Relaxed structures from a DFT study of interstitial H at the I1 stacking fault on (0001) in AlN (P63mc)

They can include metastable forms and reference structures, such as a clean host or a free molecule. Learned potentials proposed many of the starting structures, and made any amorphous part.

A guest at one site (Al132HN132, charge +1), relaxed in r2SCAN:
265
Lattice="9.3213 -5.3817 0 0 10.7633 0 -1.5536 0.8969 27.4203" pbc="T T T"
N 4.66 -2.69 1.887
N 7.768 -2.691 1.888
N 0.001 0.001 1.891
N 3.106 0.001 1.891
N 6.213 0.001 1.887
N 1.553 2.69 1.891
N 4.66 2.691 1.888
N 7.768 2.692 1.887
N 0 5.381 1.887
N 3.107 5.381 1.887
N 6.215 5.383 1.887
N 1.553 8.074 1.888
Al 7.768 -4.484 2.47
Al 3.107 -1.793 2.47
Al 6.214 -1.793 2.466
Al 1.553 0.897 2.474
Al 4.661 0.897 2.47
Al 7.768 0.897 2.466
Al 0 3.588 2.47
Al 3.107 3.588 2.47
Al 6.214 3.588 2.466
Al 1.553 6.279 2.466
Al 4.661 6.279 2.466
Al 0 8.97 2.47
N 7.769 -4.485 4.378
N 3.107 -1.792 4.378
N 6.215 -1.794 4.37
N 1.553 0.897 4.39
N 4.66 0.896 4.378
N 7.768 0.897 4.37
N 0.001 3.588 4.378
N 3.105 3.588 4.378
N 6.213 3.588 4.37
N 1.553 6.28 4.37
N 4.661 6.279 4.37
N -0.001 8.971 4.378
Al 4.663 -2.692 4.95
Al 6.217 -0.001 4.95
Al 7.765 2.69 4.95
Al 0 5.385 4.95
Al 3.107 5.385 4.95
Al 6.211 5.38 4.95
Al 7.766 -2.689 4.951
Al 3.111 -0.002 4.954
Al 1.553 2.696 4.954
Al 4.662 2.692 4.951
Al 1.553 8.071 4.951
Al -0.004 10.761 4.954
N 4.663 -2.691 6.853
N 7.766 -2.689 6.857
N 0.002 0.002 6.881
N 3.104 0.002 6.88
N 6.216 -0.001 6.853
N 1.553 2.688 6.88
N 4.662 2.692 6.857
N 7.765 2.691 6.853
N 0.001 5.385 6.853
N 3.106 5.385 6.853
N 6.212 5.38 6.853
N 1.553 8.071 6.857
Al 6.212 -1.792 7.44
Al 1.553 0.897 7.384
Al 4.674 0.903 7.433
Al 7.768 0.897 7.436
Al -0.012 3.598 7.433
Al 3.118 3.598 7.433
Al 6.216 3.589 7.44
Al 1.553 6.277 7.44
Al 4.661 6.279 7.436
Al 7.754 6.284 7.433
Al -0.003 8.955 7.433
Al 3.109 8.955 7.433
N 6.213 -1.793 9.344
N 4.682 0.902 9.336
N 7.768 0.897 9.338
N -0.015 3.604 9.336
N 3.122 3.604 9.336
N 6.216 3.589 9.344
N 1.553 6.277 9.344
N 4.661 6.279 9.338
N 7.746 6.284 9.336
N -0.007 8.949 9.337
N 3.113 8.949 9.337
N 1.553 0.897 9.391
Al 7.76 -2.686 9.942
Al 3.225 -0.068 9.929
Al 6.233 -0.003 9.94
Al 4.668 2.696 9.942
Al 7.755 2.677 9.94
Al 1.553 2.828 9.929
Al -0.007 5.4 9.94
Al 3.114 5.4 9.94
Al 6.195 5.379 9.94
Al 1.553 8.064 9.942
Al 4.673 8.058 9.94
Al -0.118 10.696 9.929
H 1.554 0.898 10.416
N 4.659 -2.689 11.835
N 7.767 -2.69 11.834
N 0.012 0.008 11.818
N 3.094 0.008 11.818
N 6.212 0.001 11.835
N 1.553 2.677 11.818
N 4.661 2.692 11.834
N 7.77 2.693 11.835
N 0 5.38 11.835
N 3.107 5.38 11.835
N 6.216 5.383 11.835
N 1.553 8.072 11.834
Al 7.764 -4.479 12.44
Al 6.212 -1.792 12.439
Al 4.664 0.903 12.44
Al 7.768 0.897 12.441
Al -0.007 3.589 12.44
Al 3.113 3.589 12.44
Al 6.216 3.589 12.439
Al 1.553 6.277 12.439
Al 4.661 6.279 12.441
Al 0.003 8.964 12.44
Al 3.104 8.964 12.44
Al 1.553 0.897 12.508
N 7.771 -4.485 14.341
N 3.106 -1.79 14.341
N 6.214 -1.794 14.342
N 4.657 0.897 14.341
N 7.768 0.897 14.342
N 0.002 3.586 14.341
N 3.105 3.586 14.341
N 6.214 3.588 14.342
N 1.553 6.28 14.342
N 4.661 6.279 14.342
N 0.001 8.973 14.34
N 1.553 0.897 14.371
Al 6.214 -3.587 14.957
Al 4.662 -0.897 14.958
Al 7.768 -0.896 14.957
Al -0.008 1.799 14.97
Al 3.114 1.799 14.97
Al 6.214 1.794 14.957
Al 1.553 4.486 14.958
Al 4.661 4.486 14.957
Al 7.767 4.485 14.958
Al 0 7.176 14.957
Al 3.107 7.176 14.957
Al 1.553 9.858 14.97
N 6.215 -3.588 16.848
N 4.66 -0.896 16.849
N 7.768 -0.897 16.848
N 6.213 1.794 16.848
N 1.553 4.485 16.849
N 4.66 4.485 16.848
N 7.768 4.485 16.849
N 0 7.177 16.848
N 3.107 7.177 16.848
N -0.001 1.795 16.856
N 3.108 1.795 16.856
N 1.553 9.865 16.856
Al 6.215 -1.794 17.45
Al 7.768 0.897 17.45
Al 6.213 3.588 17.45
Al 1.553 6.28 17.45
Al 4.661 6.279 17.45
Al 3.109 -1.794 17.454
Al 1.553 0.897 17.454
Al 4.662 0.897 17.454
Al 0 3.59 17.453
Al 3.107 3.59 17.454
Al 7.766 6.278 17.454
Al -0.002 8.969 17.454
N 7.767 -4.485 19.346
N 3.108 -1.794 19.346
N 6.214 -1.794 19.344
N 1.553 0.897 19.346
N 4.661 0.897 19.346
N 7.768 0.897 19.343
N 0 3.589 19.346
N 3.107 3.589 19.346
N 6.214 3.588 19.344
N 1.553 6.279 19.344
N 4.661 6.279 19.343
N -0.001 8.97 19.346
Al 6.214 -3.587 19.942
Al 1.553 -0.897 19.943
Al 4.661 -0.897 19.943
Al 7.767 -0.896 19.942
Al 0 1.795 19.943
Al 3.107 1.795 19.943
Al 6.215 1.794 19.942
Al 1.553 4.486 19.943
Al 4.661 4.486 19.942
Al 7.767 4.485 19.943
Al 0 7.176 19.942
Al 3.107 7.176 19.942
N 6.214 -3.587 21.838
N 1.553 -0.897 21.838
N 4.661 -0.897 21.838
N 7.767 -0.896 21.838
N 0 1.794 21.838
N 3.107 1.794 21.838
N 6.214 1.794 21.838
N 1.553 4.485 21.838
N 4.661 4.485 21.838
N 7.767 4.485 21.838
N 0 7.176 21.838
N 3.107 7.176 21.838
Al 7.768 -4.484 22.431
Al 3.107 -1.794 22.432
Al 6.214 -1.793 22.432
Al 1.553 0.897 22.431
Al 4.661 0.897 22.432
Al 7.768 0.897 22.432
Al 0 3.588 22.431
Al 3.107 3.588 22.431
Al 6.214 3.588 22.432
Al 1.553 6.279 22.432
Al 4.661 6.279 22.432
Al 0 8.97 22.431
N 7.768 -4.484 24.33
N 3.107 -1.793 24.33
N 6.214 -1.794 24.33
N 1.553 0.898 24.33
N 4.66 0.897 24.33
N 7.768 0.897 24.33
N 0 3.588 24.33
N 3.107 3.588 24.33
N 6.214 3.588 24.33
N 1.553 6.279 24.33
N 4.661 6.279 24.33
N 0 8.97 24.33
Al 6.214 -3.587 24.919
Al 1.553 -0.896 24.919
Al 4.661 -0.897 24.919
Al 7.768 -0.897 24.919
Al 0 1.794 24.919
Al 3.107 1.794 24.919
Al 6.214 1.794 24.919
Al 1.553 4.485 24.919
Al 4.66 4.485 24.919
Al 7.768 4.486 24.919
Al 0 7.176 24.919
Al 3.107 7.176 24.919
N 6.215 -3.587 26.82
N 1.553 -0.896 26.82
N 4.661 -0.897 26.82
N 7.768 -0.897 26.82
N 0 1.794 26.821
N 3.106 1.794 26.82
N 6.214 1.794 26.82
N 1.553 4.485 26.82
N 4.66 4.485 26.82
N 7.768 4.486 26.82
N 0 7.176 26.82
N 3.107 7.176 26.82
Al 3.107 -1.793 27.404
Al 6.214 -1.794 27.405
Al -1.553 0.898 27.406
Al 1.553 0.898 27.406
Al 4.66 0.898 27.404
Al 7.768 0.897 27.404
Al 0 3.588 27.406
Al 3.107 3.588 27.405
Al 6.214 3.588 27.404
Al 1.553 6.279 27.404
Al 4.661 6.279 27.404
Al 0 8.97 27.405

A guest at one site (Al132HN132, charge +1), relaxed in r2SCAN:
265
Lattice="9.3213 -5.3817 0 0 10.7633 0 -1.5536 0.8969 27.4203" pbc="T T T"
N 7.769 -2.694 1.891
N 3.107 -0.003 1.891
N 6.214 -0.003 1.89
N 1.554 2.687 1.891
N 4.661 2.688 1.891
N 7.769 2.688 1.89
N 0.001 5.378 1.89
N 3.107 5.378 1.89
N 6.215 5.379 1.891
N 1.554 8.07 1.892
N 4.661 8.07 1.891
N 0.001 10.761 1.891
Al 6.215 -1.797 2.477
Al 1.554 0.894 2.479
Al 4.661 0.894 2.478
Al 7.769 0.894 2.477
Al 0.001 3.584 2.478
Al 3.107 3.584 2.478
Al 6.215 3.584 2.476
Al 1.554 6.275 2.477
Al 4.661 6.275 2.477
Al 7.769 6.275 2.478
Al 0 8.967 2.478
Al 3.108 8.967 2.478
N 6.215 -1.8 4.377
N 1.554 0.891 4.382
N 4.66 0.891 4.381
N 7.769 0.891 4.377
N 0.002 3.581 4.38
N 3.106 3.581 4.38
N 6.214 3.582 4.377
N 1.554 6.272 4.378
N 4.661 6.272 4.377
N 7.769 6.272 4.381
N 0 8.964 4.38
N 3.108 8.965 4.38
Al 7.768 -2.696 4.961
Al 3.107 -0.006 4.965
Al 6.216 -0.007 4.96
Al 1.554 2.684 4.966
Al 4.661 2.685 4.961
Al 7.767 2.684 4.96
Al 0.001 5.376 4.961
Al 3.107 5.376 4.961
Al 6.214 5.375 4.96
Al 1.554 8.065 4.96
Al 4.662 8.066 4.96
Al 0.001 10.757 4.965
N 7.768 -2.698 6.865
N 3.107 -0.008 6.873
N 6.216 -0.009 6.862
N 1.554 2.68 6.874
N 4.661 2.684 6.865
N 7.766 2.681 6.862
N 0.001 5.372 6.865
N 3.107 5.372 6.865
N 6.213 5.372 6.862
N 1.554 8.061 6.862
N 4.663 8.062 6.862
N 0.001 10.755 6.873
Al 6.214 -1.802 7.445
Al 4.667 0.89 7.44
Al 7.768 0.887 7.445
Al -0.002 3.58 7.446
Al 3.11 3.58 7.446
Al 6.215 3.58 7.445
Al 1.554 6.268 7.446
Al 4.661 6.269 7.445
Al 7.763 6.272 7.44
Al -0.001 8.954 7.439
Al 3.109 8.954 7.439
Al 1.554 0.888 7.452
N 6.214 -1.804 9.35
N 4.67 0.889 9.344
N 7.769 0.885 9.35
N 6.215 3.578 9.35
N 4.66 6.266 9.35
N 7.759 6.271 9.344
N -0.002 8.95 9.343
N 3.11 8.95 9.343
N 1.554 0.882 9.38
N -0.001 3.578 9.355
N 3.109 3.578 9.355
N 1.554 6.266 9.351
Al 7.765 -2.701 9.931
Al 3.132 -0.025 9.899
Al 6.22 -0.012 9.932
Al 1.554 2.694 9.92
Al 4.665 2.681 9.931
Al 7.765 2.676 9.93
Al 0 5.374 9.933
Al 3.108 5.374 9.933
Al 6.21 5.37 9.932
Al 1.554 8.059 9.927
Al 4.665 8.058 9.93
Al -0.024 10.738 9.899
N 7.768 -2.702 11.837
N 3.132 -0.028 11.813
N 6.217 -0.01 11.838
N 4.662 2.679 11.837
N 7.764 2.678 11.835
N 0.003 5.37 11.839
N 3.105 5.37 11.839
N 6.212 5.372 11.838
N 1.554 8.065 11.834
N 4.665 8.06 11.835
N -0.024 10.736 11.813
N 1.554 2.667 11.853
Al 1.554 0.827 12.195
Al 6.214 -1.802 12.425
Al 4.673 0.891 12.422
Al 7.769 0.888 12.424
Al -0.014 3.585 12.421
Al 3.122 3.585 12.421
Al 6.215 3.58 12.425
Al 1.554 6.27 12.425
Al 4.66 6.27 12.424
Al 7.757 6.272 12.422
Al -0.007 8.947 12.414
Al 3.115 8.947 12.414
H 1.554 1.896 13.794
N 3.104 -1.769 14.329
N 6.218 -1.792 14.34
N 4.677 0.896 14.341
N 7.778 0.904 14.338
N 1.554 1.002 14.322
N 0.002 3.58 14.344
N 3.106 3.58 14.344
N 6.212 3.589 14.34
N 1.554 6.284 14.339
N 4.651 6.285 14.338
N 7.753 6.277 14.341
N 0.004 8.995 14.329
Al 0.005 7.185 14.948
Al 3.103 7.185 14.948
Al 1.554 9.854 14.93
Al 4.672 -0.895 14.953
Al 7.766 -0.884 14.951
Al -0.107 1.828 15.017
Al 3.215 1.828 15.017
Al 6.234 1.799 14.952
Al 1.554 4.497 14.961
Al 4.664 4.498 14.951
Al 7.757 4.486 14.953
Al 6.196 7.18 14.952
N 6.213 -3.58 16.845
N 1.554 -0.859 16.809
N 4.664 -0.887 16.844
N 7.77 -0.887 16.845
N 6.216 1.802 16.845
N 4.659 4.495 16.845
N 7.766 4.495 16.844
N 0.004 7.193 16.84
N 3.104 7.193 16.84
N -0.009 1.804 16.871
N 3.117 1.804 16.871
N 1.554 4.494 16.85
Al 3.108 -1.777 17.44
Al 6.216 -1.786 17.449
Al 7.773 0.91 17.448
Al 6.213 3.596 17.449
Al 1.554 6.293 17.447
Al 4.657 6.291 17.448
Al 0 8.986 17.44
Al 1.554 0.915 17.464
Al 4.676 0.899 17.466
Al -0.001 3.608 17.463
Al 3.109 3.608 17.463
Al 7.753 6.281 17.466
N 7.765 -4.477 19.349
N 3.103 -1.781 19.332
N 6.215 -1.785 19.341
N 1.554 0.907 19.345
N 4.664 0.904 19.349
N 7.77 0.907 19.339
N 0 3.598 19.348
N 3.108 3.598 19.348
N 6.215 3.596 19.341
N 1.554 6.288 19.338
N 4.659 6.289 19.339
N 0.005 8.983 19.332
Al 6.211 -3.578 19.947
Al 1.554 -0.888 19.948
Al 4.66 -0.891 19.945
Al 7.767 -0.886 19.946
Al -0.002 1.803 19.949
Al 3.11 1.803 19.949
Al 6.218 1.803 19.947
Al 1.554 4.496 19.948
Al 4.663 4.495 19.946
Al 7.769 4.491 19.945
Al 0.002 7.186 19.94
Al 3.106 7.186 19.94
N 6.214 -3.581 21.837
N 1.554 -0.891 21.837
N 4.66 -0.892 21.836
N 7.767 -0.89 21.837
N 0 1.8 21.838
N 3.108 1.8 21.838
N 6.215 1.8 21.837
N 1.554 4.492 21.838
N 4.662 4.492 21.837
N 7.769 4.49 21.836
N 0.001 7.183 21.833
N 3.107 7.183 21.833
Al 7.768 -4.479 22.436
Al 3.107 -1.788 22.437
Al 6.214 -1.788 22.437
Al 1.554 0.903 22.438
Al 4.662 0.902 22.436
Al 7.769 0.904 22.436
Al 0 3.595 22.437
Al 3.108 3.595 22.437
Al 6.215 3.594 22.437
Al 1.554 6.286 22.435
Al 4.66 6.285 22.436
Al 0.001 8.975 22.437
N 7.768 -4.482 24.329
N 3.107 -1.791 24.33
N 6.215 -1.79 24.33
N 1.554 0.9 24.33
N 4.661 0.9 24.329
N 7.769 0.901 24.329
N 0 3.591 24.33
N 3.108 3.591 24.33
N 6.215 3.591 24.33
N 1.554 6.283 24.329
N 4.66 6.282 24.329
N 0.001 8.973 24.33
Al 6.215 -3.585 24.925
Al 1.554 -0.894 24.926
Al 4.661 -0.894 24.926
Al 7.768 -0.894 24.925
Al 0 1.797 24.925
Al 3.108 1.797 24.925
Al 6.215 1.797 24.925
Al 1.554 4.488 24.925
Al 4.661 4.488 24.925
Al 7.768 4.488 24.926
Al 0.001 7.179 24.926
Al 3.107 7.179 24.926
N 6.215 -3.588 26.821
N 1.554 -0.897 26.822
N 4.661 -0.897 26.821
N 7.768 -0.897 26.821
N 0 1.794 26.821
N 3.107 1.794 26.821
N 6.215 1.794 26.821
N 1.554 4.485 26.821
N 4.661 4.485 26.821
N 7.768 4.485 26.821
N 0.001 7.176 26.821
N 3.108 7.176 26.821
Al 3.107 -1.794 27.413
Al 6.215 -1.794 27.412
Al -1.553 0.897 27.413
Al 1.554 0.897 27.413
Al 4.661 0.897 27.412
Al 0 3.588 27.412
Al 3.107 3.588 27.412
Al 6.215 3.588 27.412
Al -1.553 6.278 27.412
Al 1.554 6.278 27.412
Al 4.661 6.279 27.412
Al 0 8.969 27.413

A guest at one site (Al132HN132, charge +1), relaxed in r2SCAN:
265
Lattice="9.3213 -5.3817 0 0 10.7633 0 -1.5536 0.8969 27.4203" pbc="T T T"
N 4.661 -2.691 1.89
N 7.768 -2.691 1.89
N 0.001 0 1.89
N 3.107 0 1.89
N 6.215 0 1.89
N 1.554 2.691 1.89
N 4.661 2.691 1.89
N 7.768 2.691 1.89
N 0.001 5.381 1.89
N 3.108 5.381 1.89
N 6.215 5.382 1.89
N 1.554 8.072 1.89
Al 7.769 -4.485 2.479
Al 3.108 -1.794 2.479
Al 6.215 -1.794 2.479
Al 1.554 0.897 2.479
Al 4.661 0.897 2.479
Al 7.768 0.897 2.479
Al 0.001 3.587 2.479
Al 3.107 3.587 2.479
Al 6.215 3.588 2.479
Al 1.554 6.279 2.479
Al 4.661 6.279 2.479
Al 0.001 8.97 2.479
N 7.769 -4.485 4.38
N 3.107 -1.793 4.38
N 6.215 -1.794 4.379
N 1.554 0.897 4.38
N 4.66 0.897 4.38
N 7.768 0.897 4.379
N 0.001 3.587 4.38
N 3.107 3.587 4.38
N 6.214 3.587 4.379
N 1.554 6.279 4.379
N 4.661 6.278 4.379
N 0.001 8.97 4.38
Al 4.661 -2.691 4.963
Al 7.769 -2.691 4.964
Al 0.001 0 4.966
Al 3.107 0 4.966
Al 6.214 0 4.963
Al 1.554 2.69 4.966
Al 4.661 2.69 4.964
Al 7.768 2.691 4.963
Al 0.001 5.381 4.963
Al 3.108 5.381 4.963
Al 6.215 5.382 4.963
Al 1.554 8.073 4.964
N 4.661 -2.691 6.866
N 7.769 -2.691 6.868
N 0.002 0 6.871
N 3.107 0 6.871
N 6.214 0 6.866
N 1.554 2.69 6.871
N 4.66 2.69 6.867
N 7.769 2.691 6.866
N 0.001 5.381 6.866
N 3.108 5.381 6.866
N 6.215 5.382 6.866
N 1.554 8.073 6.867
Al 7.768 -4.485 7.448
Al 3.108 -1.794 7.448
Al 6.215 -1.794 7.446
Al 4.662 0.897 7.448
Al 7.768 0.897 7.446
Al 0 3.588 7.448
Al 3.108 3.588 7.448
Al 6.215 3.588 7.446
Al 1.554 6.279 7.446
Al 4.661 6.279 7.446
Al 0 8.969 7.448
Al 1.554 0.897 7.452
N 6.216 -1.795 9.349
N 7.768 0.897 9.349
N 6.214 3.587 9.349
N 1.554 6.28 9.349
N 4.661 6.279 9.349
N 7.768 -4.486 9.356
N 3.108 -1.793 9.356
N 1.554 0.897 9.367
N 4.661 0.896 9.356
N 0.001 3.588 9.356
N 3.107 3.588 9.356
N 0 8.97 9.356
Al 4.664 -2.692 9.929
Al 7.767 -2.69 9.931
Al 3.112 -0.003 9.93
Al 6.218 -0.002 9.929
Al 1.554 2.696 9.93
Al 4.662 2.691 9.931
Al 7.765 2.689 9.929
Al 0.001 5.385 9.929
Al 3.107 5.385 9.929
Al 6.212 5.38 9.929
Al 1.554 8.071 9.931
Al -0.004 10.761 9.93
N 4.665 -2.691 11.833
N 7.769 -2.691 11.837
N 6.217 -0.003 11.833
N 4.66 2.69 11.837
N 7.765 2.69 11.833
N 0.002 5.385 11.833
N 3.106 5.385 11.833
N 6.212 5.379 11.833
N 1.554 8.073 11.837
N 0.002 0.001 11.854
N 3.106 0.001 11.854
N 1.554 2.688 11.854
Al 6.215 -1.794 12.42
Al 1.554 0.897 12.351
Al 4.674 0.898 12.412
Al 7.768 0.897 12.416
Al -0.007 3.598 12.412
Al 3.115 3.598 12.412
Al 6.214 3.587 12.42
Al 1.554 6.279 12.42
Al 4.661 6.279 12.416
Al 7.755 6.28 12.412
Al -0.005 8.957 12.412
Al 3.113 8.957 12.412
N 6.214 -1.794 14.337
N 4.682 0.894 14.329
N 7.768 0.897 14.331
N -0.008 3.607 14.329
N 3.116 3.607 14.329
N 6.215 3.588 14.337
N 1.554 6.278 14.337
N 4.661 6.278 14.331
N 7.747 6.276 14.329
N -0.012 8.953 14.329
N 3.12 8.953 14.329
N 1.554 0.897 14.387
Al 4.667 -0.9 14.947
Al 7.755 -0.882 14.945
Al 6.234 1.798 14.945
Al -0.119 1.863 14.938
Al 3.227 1.862 14.939
Al 1.554 4.491 14.947
Al 4.675 4.499 14.945
Al 7.762 4.481 14.947
Al -0.006 7.156 14.945
Al 3.114 7.156 14.945
Al 6.195 7.18 14.945
Al 1.554 9.729 14.939
H 1.553 0.898 15.413
N 6.217 -3.589 16.839
N 1.554 -0.884 16.824
N 4.661 -0.897 16.839
N 7.77 -0.898 16.839
N 0.012 1.787 16.824
N 3.096 1.787 16.824
N 6.213 1.793 16.839
N 1.554 4.484 16.839
N 4.66 4.483 16.839
N 7.769 4.485 16.839
N 0.001 7.177 16.839
N 3.107 7.177 16.839
Al 3.113 -1.795 17.445
Al 6.216 -1.795 17.443
Al 4.665 0.893 17.445
Al 7.768 0.897 17.444
Al 0.002 3.593 17.445
Al 3.106 3.593 17.445
Al 6.214 3.587 17.443
Al 1.554 6.279 17.443
Al 4.661 6.278 17.444
Al 7.765 6.274 17.445
Al -0.005 8.968 17.445
Al 1.554 0.897 17.51
N 7.772 -4.483 19.334
N 3.105 -1.792 19.334
N 6.214 -1.793 19.334
N 4.658 0.898 19.334
N 7.768 0.897 19.335
N 0.001 3.584 19.334
N 3.107 3.584 19.334
N 6.216 3.588 19.334
N 1.554 6.277 19.334
N 4.661 6.278 19.335
N 0.003 8.971 19.334
N 1.554 0.897 19.365
Al 6.214 -3.587 19.938
Al 4.661 -0.897 19.94
Al 7.767 -0.897 19.938
Al 6.215 1.794 19.938
Al 1.554 4.484 19.94
Al 4.662 4.485 19.938
Al 7.768 4.485 19.94
Al 0.001 7.175 19.938
Al 3.107 7.174 19.938
Al -0.007 1.798 19.954
Al 3.115 1.798 19.954
Al 1.554 9.858 19.954
N 6.215 -3.588 21.83
N 4.661 -0.897 21.831
N 7.769 -0.897 21.83
N -0.001 1.794 21.839
N 3.109 1.794 21.839
N 6.214 1.793 21.83
N 1.554 4.484 21.831
N 4.661 4.484 21.83
N 7.769 4.485 21.831
N 0 7.176 21.83
N 3.108 7.176 21.83
N 1.554 9.865 21.839
Al 3.109 -1.795 22.436
Al 6.215 -1.794 22.432
Al 1.554 0.897 22.438
Al 4.663 0.896 22.436
Al 7.768 0.897 22.431
Al 0 3.59 22.436
Al 3.108 3.59 22.436
Al 6.214 3.587 22.432
Al 1.554 6.279 22.432
Al 4.661 6.278 22.431
Al 7.766 6.278 22.436
Al -0.001 8.968 22.436
N 7.768 -4.485 24.328
N 3.108 -1.794 24.328
N 6.215 -1.794 24.325
N 1.554 0.897 24.329
N 4.662 0.896 24.328
N 7.768 0.897 24.325
N 0.001 3.588 24.328
N 3.108 3.588 24.328
N 6.215 3.588 24.325
N 1.554 6.279 24.325
N 4.661 6.278 24.325
N 0 8.969 24.328
Al 6.214 -3.588 24.924
Al 1.554 -0.898 24.925
Al 4.662 -0.897 24.925
Al 7.768 -0.897 24.924
Al 0 1.794 24.925
Al 3.108 1.794 24.925
Al 6.215 1.794 24.924
Al 1.554 4.485 24.925
Al 4.662 4.485 24.924
Al 7.768 4.484 24.925
Al 0 7.175 24.924
Al 3.108 7.175 24.924
N 6.214 -3.588 26.819
N 1.554 -0.897 26.82
N 4.661 -0.897 26.82
N 7.768 -0.897 26.819
N 0 1.794 26.82
N 3.108 1.794 26.82
N 6.215 1.794 26.819
N 1.554 4.485 26.82
N 4.661 4.485 26.819
N 7.768 4.485 26.82
N 0 7.175 26.819
N 3.108 7.175 26.819
Al 3.108 -1.794 27.413
Al 6.215 -1.794 27.413
Al -1.553 0.897 27.412
Al 1.554 0.897 27.412
Al 4.661 0.897 27.413
Al 0 3.588 27.413
Al 3.108 3.588 27.413
Al 6.215 3.588 27.413
Al -1.553 6.278 27.413
Al 1.554 6.278 27.413
Al 4.661 6.279 27.413
Al 0 8.969 27.413
